Relaxed structures from a DFT study of Zr on Cu's site at the 1/2⟨110⟩ edge dislocation in Cu (Fm-3m)

They can include metastable forms and reference structures, such as a clean host or a free molecule. Learned potentials proposed many of the starting structures, and made any amorphous part.

The defect in the dipole's cell (Cu743Zr), relaxed in PBEsol with the first 500 atoms held:
744
Lattice="39.2928 0 0 0.0652 24.6673 2.1821 0 0 8.7284" pbc="T T T"
Cu 5.089 1.185 0.643
Cu 7.713 1.241 0.63
Cu 12.999 1.242 0.629
Cu 15.63 1.194 0.639
Cu 10.354 1.254 0.627
Cu 18.799 7.198 0.646
Cu 26.096 0.787 0.714
Cu 28.706 0.751 0.716
Cu 31.32 0.75 0.717
Cu 33.928 0.782 0.716
Cu 23.487 0.863 0.704
Cu 36.534 0.855 0.705
Cu 20.872 0.974 0.684
Cu 39.145 0.963 0.687
Cu 2.47 1.083 0.664
Cu 18.251 1.096 0.66
Cu 4.413 7.314 0.707
Cu 16.393 7.328 0.745
Cu 6.801 7.376 0.841
Cu 14.007 7.36 0.882
Cu 9.194 7.347 0.952
Cu 11.606 7.337 0.968
Cu 11.69 3.262 1.247
Cu 1.09 3.043 1.344
Cu 19.637 3.057 1.338
Cu 3.714 3.163 1.313
Cu 6.355 3.248 1.277
Cu 14.358 3.248 1.267
Cu 17.007 3.177 1.303
Cu 9.016 3.266 1.251
Cu 35.009 8.998 1.342
Cu 27.433 2.8 1.384
Cu 30.016 2.782 1.385
Cu 32.599 2.797 1.386
Cu 35.184 2.846 1.381
Cu 22.25 2.94 1.364
Cu 24.846 2.852 1.379
Cu 37.776 2.931 1.367
Cu 37.483 9.075 1.36
Cu 0.648 9.191 1.385
Cu 3.089 9.328 1.43
Cu 37.361 15.303 1.44
Cu 5.526 9.432 1.498
Cu 15.269 9.433 1.52
Cu 0.508 15.44 1.487
Cu 2.964 15.559 1.514
Cu 5.437 15.64 1.531
Cu 7.921 15.679 1.546
Cu 12.893 15.679 1.548
Cu 10.399 9.442 1.607
Cu 12.832 9.444 1.587
Cu 7.966 9.455 1.571
Cu 10.407 15.689 1.554
Cu 10.356 5.27 1.825
Cu 13.034 5.269 1.841
Cu 4.961 5.233 1.935
Cu 15.742 5.24 1.909
Cu 7.671 5.276 1.856
Cu 21.044 5.02 2.031
Cu 38.989 5.01 2.039
Cu 2.3 5.124 2.001
Cu 18.425 5.138 1.986
Cu 28.745 4.833 2.072
Cu 31.298 4.831 2.073
Cu 23.625 4.925 2.056
Cu 26.189 4.862 2.068
Cu 33.853 4.858 2.071
Cu 36.414 4.918 2.061
Cu 36.209 11.102 2.103
Cu 38.665 11.208 2.132
Cu 1.818 11.341 2.164
Cu 4.266 11.46 2.203
Cu 6.72 11.522 2.248
Cu 36.041 17.319 2.158
Cu 38.456 17.451 2.243
Cu 32.718 23.4 2.246
Cu 35.344 23.451 2.234
Cu 37.963 23.549 2.213
Cu 1.288 23.669 2.191
Cu 19.561 23.681 2.189
Cu 3.9 23.779 2.171
Cu 16.947 23.789 2.17
Cu 6.506 23.856 2.16
Cu 9.114 23.892 2.158
Cu 11.727 23.894 2.159
Cu 14.338 23.862 2.16
Cu 9.175 11.532 2.286
Cu 11.625 11.528 2.291
Cu 14.078 11.518 2.26
Cu 1.626 17.575 2.27
Cu 4.123 17.67 2.273
Cu 6.636 17.729 2.274
Cu 14.188 17.732 2.275
Cu 9.154 17.755 2.276
Cu 11.671 17.755 2.277
Cu 3.779 1.138 2.835
Cu 6.399 1.22 2.817
Cu 14.316 1.224 2.814
Cu 16.941 1.15 2.831
Cu 9.031 1.251 2.81
Cu 11.678 1.251 2.809
Cu 32.547 6.896 2.782
Cu 35.064 6.934 2.784
Cu 37.572 7.008 2.784
Cu 0.765 7.115 2.794
Cu 3.209 7.248 2.841
Cu 30.013 0.746 2.898
Cu 24.791 0.82 2.893
Cu 27.4 0.765 2.898
Cu 32.625 0.761 2.899
Cu 35.231 0.814 2.894
Cu 22.18 0.915 2.877
Cu 37.838 0.906 2.879
Cu 1.16 1.023 2.858
Cu 19.562 1.036 2.854
Cu 17.591 7.269 2.869
Cu 37.408 13.226 2.871
Cu 0.561 13.357 2.907
Cu 3.01 13.484 2.937
Cu 5.608 7.36 2.953
Cu 15.2 7.36 2.996
Cu 5.47 13.57 2.965
Cu 7.936 13.607 2.993
Cu 10.403 13.612 3.007
Cu 12.869 13.604 2.997
Cu 0.148 19.567 3.039
Cu 2.738 19.674 3.008
Cu 5.306 19.753 2.991
Cu 7.864 19.8 2.985
Cu 10.417 19.815 2.985
Cu 12.971 19.803 2.987
Cu 15.529 19.76 2.993
Cu 12.81 7.347 3.118
Cu 7.995 7.365 3.088
Cu 36.807 19.45 3.092
Cu 10.399 7.336 3.155
Cu 7.683 3.263 3.444
Cu 10.353 3.264 3.428
Cu 13.026 3.259 3.437
Cu 20.946 2.996 3.534
Cu 39.077 2.984 3.539
Cu 2.4 3.104 3.512
Cu 18.324 3.12 3.504
Cu 5.032 3.214 3.477
Cu 15.685 3.222 3.467
Cu 33.767 8.975 3.517
Cu 36.248 9.031 3.533
Cu 26.14 2.821 3.565
Cu 28.725 2.787 3.567
Cu 31.308 2.786 3.568
Cu 33.891 2.817 3.567
Cu 23.549 2.892 3.555
Cu 36.479 2.884 3.558
Cu 38.715 9.129 3.553
Cu 1.87 9.259 3.587
Cu 4.307 9.389 3.643
Cu 36.143 15.245 3.589
Cu 38.58 15.371 3.648
Cu 14.05 9.445 3.74
Cu 16.489 9.4 3.664
Cu 6.747 9.452 3.719
Cu 1.733 15.503 3.684
Cu 4.199 15.605 3.705
Cu 6.678 15.664 3.721
Cu 9.164 15.687 3.733
Cu 11.65 15.686 3.735
Cu 14.135 15.665 3.723
Cu 38.032 21.527 3.731
Cu 1.356 21.648 3.703
Cu 3.956 21.751 3.683
Cu 6.545 21.821 3.673
Cu 14.296 21.827 3.674
Cu 16.885 21.76 3.683
Cu 9.128 21.856 3.671
Cu 11.711 21.858 3.672
Cu 9.183 9.448 3.778
Cu 11.615 9.441 3.786
Cu 35.399 21.422 3.766
Cu 9.018 5.274 4.016
Cu 11.693 5.269 4.009
Cu 17.093 5.196 4.133
Cu 6.315 5.265 4.074
Cu 14.385 5.262 4.051
Cu 24.909 4.889 4.246
Cu 35.132 4.884 4.25
Cu 22.338 4.968 4.228
Cu 37.699 4.961 4.234
Cu 0.993 5.065 4.204
Cu 19.741 5.077 4.194
Cu 3.622 5.183 4.154
Cu 27.468 4.844 4.253
Cu 30.021 4.828 4.255
Cu 32.575 4.841 4.255
Cu 34.978 11.068 4.271
Cu 37.438 11.149 4.3
Cu 0.595 11.273 4.329
Cu 5.203 23.822 4.347
Cu 15.642 23.831 4.346
Cu 7.809 23.879 4.34
Cu 10.42 23.897 4.341
Cu 13.033 23.882 4.341
Cu 3.041 11.406 4.365
Cu 5.492 11.499 4.407
Cu 15.305 11.501 4.418
Cu 37.243 17.382 4.391
Cu 0.389 17.517 4.444
Cu 31.399 23.391 4.43
Cu 34.033 23.419 4.424
Cu 36.653 23.495 4.406
Cu 39.272 23.609 4.384
Cu 2.595 23.727 4.363
Cu 18.253 23.739 4.361
Cu 7.948 11.531 4.452
Cu 10.4 11.53 4.475
Cu 12.851 11.526 4.461
Cu 2.872 17.626 4.455
Cu 5.379 17.704 4.455
Cu 7.895 17.745 4.457
Cu 12.93 17.747 4.459
Cu 10.413 17.758 4.459
Cu 20.872 0.974 5.048
Cu 2.47 1.083 5.029
Cu 18.251 1.096 5.024
Cu 5.089 1.185 5.007
Cu 7.713 1.241 4.994
Cu 12.999 1.242 4.993
Cu 15.63 1.194 5.003
Cu 10.354 1.254 4.991
Cu 31.288 6.888 4.963
Cu 33.806 6.911 4.966
Cu 36.32 6.966 4.966
Cu 38.819 7.058 4.969
Cu 1.993 7.179 4.992
Cu 18.799 7.198 5.011
Cu 36.183 13.174 5.033
Cu 26.096 0.787 5.079
Cu 28.706 0.751 5.08
Cu 31.32 0.75 5.081
Cu 33.928 0.782 5.08
Cu 23.487 0.863 5.068
Cu 36.534 0.855 5.07
Cu 39.145 0.963 5.051
Cu 4.413 7.314 5.071
Cu 16.393 7.328 5.109
Cu 38.631 13.289 5.072
Cu 1.784 13.423 5.105
Cu 4.239 13.533 5.133
Cu 6.801 7.376 5.206
Cu 14.007 7.36 5.246
Cu 6.703 13.594 5.162
Cu 9.17 13.612 5.185
Cu 11.636 13.61 5.187
Cu 14.101 13.593 5.167
Cu 38.132 19.508 5.243
Cu 1.447 19.623 5.204
Cu 4.023 19.717 5.18
Cu 6.586 19.781 5.169
Cu 9.141 19.811 5.166
Cu 11.694 19.812 5.167
Cu 14.249 19.785 5.171
Cu 9.194 7.347 5.316
Cu 11.606 7.337 5.332
Cu 35.464 19.403 5.313
Cu 6.355 3.248 5.641
Cu 14.358 3.248 5.632
Cu 9.016 3.266 5.615
Cu 11.69 3.262 5.612
Cu 27.433 2.8 5.749
Cu 35.184 2.846 5.746
Cu 22.25 2.94 5.728
Cu 24.846 2.852 5.743
Cu 37.776 2.931 5.731
Cu 1.09 3.043 5.708
Cu 19.637 3.057 5.702
Cu 3.714 3.163 5.677
Cu 17.007 3.177 5.668
Cu 35.009 8.998 5.707
Cu 37.483 9.075 5.724
Cu 30.016 2.782 5.75
Cu 32.599 2.797 5.75
Cu 0.648 9.191 5.75
Cu 3.089 9.328 5.794
Cu 37.361 15.303 5.804
Cu 5.526 9.432 5.862
Cu 15.269 9.433 5.884
Cu 7.966 9.455 5.936
Cu 0.508 15.44 5.851
Cu 2.964 15.559 5.878
Cu 5.437 15.64 5.896
Cu 7.921 15.679 5.91
Cu 10.407 15.689 5.918
Cu 12.893 15.679 5.912
Cu 36.717 21.469 5.93
Cu 39.343 21.589 5.898
Cu 2.658 21.703 5.874
Cu 5.251 21.791 5.859
Cu 7.837 21.843 5.854
Cu 13.003 21.847 5.855
Cu 15.589 21.798 5.86
Cu 10.42 21.861 5.854
Cu 10.399 9.442 5.971
Cu 12.832 9.444 5.951
Cu 34.075 21.391 5.966
Cu 7.671 5.276 6.22
Cu 10.356 5.27 6.189
Cu 13.034 5.268 6.205
Cu 18.425 5.138 6.35
Cu 4.961 5.233 6.299
Cu 15.742 5.24 6.273
Cu 28.745 4.833 6.436
Cu 31.298 4.831 6.437
Cu 23.625 4.925 6.421
Cu 26.189 4.862 6.432
Cu 33.853 4.858 6.435
Cu 36.414 4.918 6.425
Cu 21.044 5.02 6.395
Cu 38.989 5.01 6.403
Cu 2.3 5.124 6.365
Cu 36.209 11.102 6.468
Cu 38.665 11.208 6.496
Cu 1.818 11.341 6.528
Cu 36.041 17.319 6.522
Cu 3.9 23.779 6.536
Cu 16.947 23.789 6.534
Cu 6.506 23.856 6.524
Cu 9.114 23.892 6.523
Cu 11.727 23.894 6.523
Cu 14.338 23.862 6.525
Cu 4.266 11.46 6.567
Cu 6.72 11.522 6.612
Cu 9.175 11.532 6.65
Cu 14.078 11.518 6.624
Cu 38.456 17.451 6.607
Cu 1.626 17.575 6.634
Cu 4.123 17.67 6.637
Cu 6.636 17.729 6.638
Cu 14.188 17.732 6.639
Cu 9.154 17.755 6.641
Cu 11.671 17.755 6.642
Cu 32.718 23.4 6.61
Cu 35.344 23.451 6.598
Cu 37.963 23.549 6.577
Cu 1.288 23.669 6.555
Cu 19.561 23.681 6.553
Cu 11.625 11.528 6.655
Cu 32.547 6.896 7.146
Cu 35.064 6.934 7.148
Cu 37.572 7.008 7.148
Cu 22.18 0.915 7.241
Cu 37.838 0.906 7.243
Cu 1.16 1.023 7.222
Cu 19.562 1.036 7.218
Cu 3.779 1.138 7.199
Cu 6.399 1.22 7.181
Cu 14.316 1.224 7.178
Cu 16.941 1.15 7.195
Cu 9.031 1.251 7.173
Cu 11.678 1.251 7.173
Cu 0.765 7.115 7.157
Cu 3.209 7.248 7.204
Cu 17.591 7.269 7.233
Cu 37.408 13.226 7.235
Cu 30.013 0.746 7.262
Cu 24.791 0.82 7.256
Cu 27.4 0.765 7.262
Cu 32.625 0.761 7.263
Cu 35.231 0.814 7.258
Cu 5.608 7.36 7.316
Cu 0.561 13.357 7.271
Cu 3.01 13.484 7.302
Cu 5.47 13.57 7.33
Cu 7.864 19.8 7.349
Cu 10.417 19.815 7.349
Cu 15.2 7.36 7.36
Cu 7.936 13.607 7.357
Cu 10.403 13.612 7.371
Cu 12.869 13.604 7.362
Cu 0.148 19.567 7.403
Cu 2.738 19.674 7.372
Cu 5.306 19.753 7.355
Cu 12.971 19.803 7.351
Cu 15.529 19.76 7.357
Cu 10.399 7.336 7.519
Cu 12.809 7.347 7.482
Cu 7.995 7.365 7.452
Cu 36.807 19.45 7.456
Cu 5.032 3.214 7.841
Cu 15.685 3.222 7.83
Cu 7.683 3.263 7.808
Cu 10.353 3.264 7.792
Cu 13.026 3.259 7.801
Cu 26.14 2.821 7.929
Cu 28.725 2.787 7.931
Cu 31.308 2.786 7.932
Cu 33.891 2.817 7.931
Cu 23.549 2.892 7.919
Cu 36.479 2.884 7.921
Cu 20.946 2.996 7.898
Cu 39.077 2.984 7.902
Cu 2.4 3.104 7.875
Cu 18.324 3.12 7.868
Cu 33.767 8.975 7.881
Cu 36.248 9.031 7.896
Cu 38.715 9.129 7.917
Cu 1.87 9.259 7.951
Cu 4.307 9.389 8.007
Cu 16.489 9.4 8.028
Cu 36.143 15.245 7.954
Cu 38.58 15.371 8.013
Cu 1.733 15.503 8.049
Cu 3.956 21.751 8.048
Cu 6.545 21.821 8.037
Cu 14.296 21.827 8.038
Cu 16.885 21.76 8.048
Cu 9.128 21.856 8.036
Cu 11.711 21.858 8.036
Cu 9.183 9.448 8.142
Cu 14.05 9.445 8.104
Cu 6.747 9.452 8.083
Cu 4.199 15.605 8.07
Cu 6.678 15.664 8.086
Cu 9.164 15.687 8.098
Cu 11.65 15.686 8.099
Cu 14.135 15.665 8.088
Cu 35.399 21.422 8.13
Cu 38.032 21.527 8.095
Cu 1.356 21.648 8.067
Cu 11.615 9.441 8.15
Cu 6.315 5.265 8.438
Cu 9.018 5.274 8.38
Cu 11.693 5.269 8.373
Cu 14.385 5.262 8.414
Cu 3.622 5.183 8.518
Cu 17.093 5.196 8.497
Cu 27.468 4.844 8.616
Cu 30.021 4.828 8.618
Cu 32.575 4.841 8.619
Cu 24.909 4.889 8.609
Cu 35.132 4.884 8.613
Cu 22.338 4.968 8.592
Cu 37.699 4.961 8.597
Cu 0.993 5.065 8.568
Cu 19.741 5.077 8.558
Cu 34.978 11.068 8.635
Cu 37.438 11.149 8.663
Cu 0.595 11.273 8.693
Cu 3.041 11.406 8.729
Cu 39.272 23.609 8.749
Cu 2.595 23.727 8.727
Cu 18.253 23.739 8.725
Cu 5.203 23.822 8.711
Cu 15.642 23.831 8.711
Cu 7.809 23.879 8.705
Cu 10.42 23.897 8.706
Cu 13.033 23.882 8.706
Cu 5.492 11.499 8.771
Cu 7.948 11.531 8.816
Cu 10.4 11.53 8.839
Cu 12.851 11.526 8.825
Cu 15.305 11.501 8.782
Cu 37.243 17.382 8.756
Cu 0.389 17.517 8.809
Cu 2.872 17.626 8.82
Cu 5.379 17.704 8.82
Cu 7.895 17.745 8.822
Cu 12.93 17.747 8.823
Cu 10.413 17.758 8.824
Cu 31.399 23.391 8.795
Cu 34.033 23.419 8.789
Cu 36.653 23.495 8.771
Cu 31.288 6.888 9.327
Cu 33.806 6.911 9.329
Cu 36.32 6.966 9.33
Cu 38.819 7.058 9.332
Cu 1.993 7.179 9.356
Cu 36.183 13.174 9.398
Cu 38.631 13.289 9.437
Cu 1.784 13.423 9.47
Cu 4.239 13.533 9.498
Cu 6.703 13.594 9.527
Cu 9.17 13.612 9.549
Cu 14.101 13.593 9.532
Cu 4.023 19.717 9.545
Cu 6.586 19.781 9.534
Cu 9.141 19.811 9.531
Cu 11.694 19.812 9.532
Cu 14.249 19.785 9.536
Cu 11.636 13.61 9.552
Cu 38.132 19.508 9.608
Cu 1.447 19.623 9.568
Cu 35.464 19.403 9.677
Cu 2.658 21.703 10.239
Cu 5.251 21.791 10.224
Cu 7.837 21.843 10.218
Cu 13.003 21.847 10.22
Cu 15.589 21.798 10.224
Cu 10.42 21.861 10.219
Cu 34.075 21.391 10.331
Cu 36.717 21.469 10.295
Cu 39.343 21.589 10.263
Cu 27.554 8.955 1.333
Cu 30.039 8.953 1.322
Cu 32.525 8.961 1.328
Cu 25.07 8.984 1.352
Cu 22.597 9.069 1.369
Cu 20.145 9.203 1.396
Cu 17.707 9.344 1.447
Zr 25.167 15.238 1.359
Cu 34.936 15.207 1.371
Cu 22.617 15.315 1.444
Cu 20.22 15.45 1.48
Cu 15.359 15.644 1.531
Cu 17.808 15.569 1.51
Cu 28.864 17.311 1.908
Cu 31.269 17.304 1.916
Cu 33.659 17.271 2.023
Cu 26.475 17.395 2.002
Cu 26.348 11.025 2.086
Cu 28.812 11.034 2.055
Cu 31.279 11.03 2.054
Cu 33.745 11.045 2.074
Cu 23.879 11.077 2.117
Cu 21.428 11.216 2.135
Cu 24.007 17.447 2.142
Cu 18.98 11.353 2.168
Cu 16.532 11.467 2.21
Cu 21.609 17.461 2.232
Cu 27.44 23.414 2.246
Cu 24.804 23.466 2.234
Cu 22.179 23.563 2.213
Cu 19.17 17.589 2.267
Cu 16.69 17.681 2.276
Cu 30.085 23.396 2.25
Cu 24.998 6.931 2.788
Cu 27.513 6.896 2.784
Cu 30.03 6.885 2.78
Cu 22.494 7.012 2.79
Cu 20.019 7.128 2.805
Cu 27.591 13.127 2.778
Cu 30.052 13.114 2.764
Cu 32.507 13.111 2.784
Cu 34.959 13.138 2.828
Cu 25.14 13.068 2.88
Cu 22.695 13.24 2.864
Cu 20.238 13.365 2.901
Cu 17.785 13.492 2.934
Cu 15.329 13.571 2.968
Cu 18.1 19.688 3.015
Cu 23.325 19.528 3.139
Cu 20.697 19.583 3.053
Cu 26.04 19.434 3.201
Cu 28.735 19.38 3.219
Cu 31.415 19.373 3.223
Cu 34.111 19.377 3.173
Cu 23.832 9.026 3.545
Cu 26.311 8.971 3.526
Cu 28.795 8.957 3.507
Cu 31.281 8.956 3.506
Cu 28.861 15.207 3.452
Cu 31.282 15.198 3.463
Cu 33.71 15.191 3.513
Cu 21.37 9.139 3.562
Cu 18.926 9.276 3.599
Cu 26.437 15.191 3.593
Cu 23.906 15.262 3.647
Cu 21.475 15.384 3.636
Cu 19.049 15.515 3.684
Cu 16.6 15.613 3.703
Cu 22.092 21.563 3.747
Cu 19.487 21.661 3.706
Cu 27.418 21.402 3.8
Cu 30.082 21.382 3.811
Cu 32.749 21.381 3.799
Cu 24.75 21.456 3.779
Cu 27.649 17.298 4.126
Cu 30.061 17.313 4.084
Cu 32.465 17.285 4.142
Cu 27.578 11.04 4.248
Cu 30.043 11.033 4.231
Cu 32.512 11.034 4.243
Cu 25.243 17.293 4.215
Cu 25.112 11.036 4.308
Cu 22.655 11.157 4.306
Cu 20.204 11.285 4.33
Cu 34.85 17.279 4.275
Cu 17.756 11.417 4.368
Cu 22.833 17.409 4.363
Cu 20.403 17.53 4.439
Cu 26.122 23.438 4.419
Cu 28.76 23.4 4.43
Cu 23.491 23.513 4.407
Cu 20.864 23.628 4.388
Cu 17.935 17.64 4.457
Cu 15.439 17.711 4.458
Cu 28.828 13.116 4.949
Cu 31.28 13.11 4.949
Cu 26.255 6.911 4.967
Cu 28.772 6.888 4.963
Cu 23.744 6.968 4.97
Cu 21.252 7.066 4.975
Cu 26.373 13.115 5.011
Cu 33.731 13.118 4.986
Cu 23.91 13.175 5.051
Cu 21.456 13.293 5.065
Cu 19.01 13.431 5.097
Cu 16.559 13.538 5.133
Cu 19.389 19.639 5.215
Cu 16.811 19.73 5.185
Cu 24.701 19.415 5.335
Cu 22.005 19.524 5.268
Cu 27.412 19.387 5.384
Cu 30.081 19.377 5.409
Cu 32.757 19.368 5.388
Cu 30.068 15.204 5.632
Cu 25.071 8.985 5.725
Cu 27.554 8.962 5.696
Cu 30.039 8.955 5.684
Cu 32.526 8.96 5.691
Cu 22.599 9.079 5.733
Cu 25.176 15.217 5.722
Cu 27.661 15.201 5.67
Cu 32.495 15.19 5.662
Cu 34.927 15.207 5.734
Cu 20.144 9.204 5.758
Cu 17.706 9.342 5.81
Cu 22.683 15.31 5.78
Cu 20.272 15.447 5.844
Cu 15.369 15.644 5.896
Cu 17.829 15.568 5.873
Cu 23.427 21.48 5.934
Cu 20.793 21.599 5.908
Cu 18.183 21.715 5.877
Cu 26.083 21.42 5.957
Cu 28.748 21.389 5.989
Cu 31.416 21.379 5.99
Cu 26.438 17.306 6.338
Cu 28.846 17.309 6.273
Cu 31.262 17.302 6.282
Cu 28.817 11.031 6.417
Cu 31.282 11.028 6.414
Cu 33.747 11.045 6.438
Cu 33.656 17.27 6.385
Cu 26.348 11.047 6.454
Cu 23.881 11.104 6.481
Cu 21.421 11.21 6.498
Cu 18.976 11.351 6.528
Cu 24.038 17.322 6.46
Cu 16.53 11.466 6.574
Cu 21.633 17.454 6.593
Cu 19.181 17.588 6.634
Cu 16.692 17.68 6.638
Cu 27.437 23.413 6.608
Cu 30.081 23.393 6.613
Cu 24.804 23.461 6.597
Cu 22.181 23.559 6.579
Cu 27.513 6.893 7.147
Cu 30.033 6.88 7.142
Cu 27.613 13.109 7.148
Cu 30.063 13.109 7.125
Cu 32.509 13.11 7.146
Cu 24.998 6.928 7.154
Cu 22.494 7.009 7.152
Cu 20.015 7.122 7.166
Cu 25.142 13.149 7.214
Cu 34.96 13.138 7.191
Cu 22.67 13.217 7.228
Cu 20.226 13.359 7.262
Cu 17.783 13.49 7.297
Cu 15.329 13.57 7.331
Cu 20.701 19.574 7.419
Cu 18.099 19.686 7.38
Cu 23.359 19.45 7.476
Cu 26.084 19.438 7.522
Cu 34.111 19.376 7.536
Cu 28.749 19.379 7.583
Cu 31.416 19.371 7.589
Cu 26.437 15.213 7.8
Cu 28.867 15.2 7.827
Cu 31.284 15.196 7.817
Cu 28.805 8.939 7.866
Cu 23.831 9.022 7.904
Cu 26.313 8.966 7.886
Cu 31.284 8.954 7.869
Cu 21.359 9.117 7.92
Cu 23.91 15.25 7.853
Cu 33.711 15.189 7.878
Cu 18.923 9.274 7.963
Cu 21.482 15.367 8.006
Cu 19.052 15.511 8.036
Cu 16.601 15.611 8.067
Cu 24.753 21.441 8.13
Cu 22.115 21.53 8.1
Cu 19.49 21.657 8.071
Cu 27.423 21.411 8.161
Cu 30.083 21.384 8.174
Cu 32.749 21.38 8.162
Cu 30.054 17.31 8.444
Cu 27.634 17.301 8.489
Cu 32.464 17.283 8.505
Cu 25.238 17.393 8.548
Cu 25.113 11.038 8.641
Cu 27.6 10.996 8.603
Cu 30.053 11.026 8.595
Cu 32.514 11.034 8.608
Cu 34.849 17.279 8.638
Cu 22.631 11.107 8.658
Cu 20.197 11.278 8.695
Cu 17.755 11.416 8.733
Cu 22.848 17.359 8.733
Cu 20.872 23.617 8.747
Cu 20.415 17.521 8.799
Cu 17.938 17.637 8.818
Cu 15.44 17.711 8.821
Cu 26.118 23.434 8.785
Cu 28.761 23.402 8.796
Cu 23.492 23.506 8.769
Cu 26.256 6.908 9.331
Cu 28.772 6.886 9.328
Cu 23.743 6.965 9.333
Cu 21.251 7.063 9.34
Cu 26.409 13.042 9.331
Cu 28.845 13.104 9.311
Cu 31.287 13.108 9.316
Cu 33.734 13.117 9.35
Cu 23.875 13.09 9.377
Cu 21.444 13.283 9.427
Cu 19.006 13.429 9.464
Cu 16.557 13.537 9.496
Cu 16.813 19.728 9.549
Cu 22.027 19.51 9.625
Cu 19.397 19.634 9.576
Cu 27.421 19.42 9.737
Cu 24.713 19.462 9.695
Cu 30.078 19.377 9.774
Cu 32.758 19.368 9.751
Cu 27.716 15.204 10.013
Cu 30.115 15.201 9.997
Cu 32.514 15.19 10.028
Cu 18.186 21.714 10.239
Cu 26.087 21.427 10.335
Cu 23.426 21.492 10.301
Cu 20.798 21.597 10.264
Cu 28.757 21.399 10.358
Cu 31.416 21.379 10.354
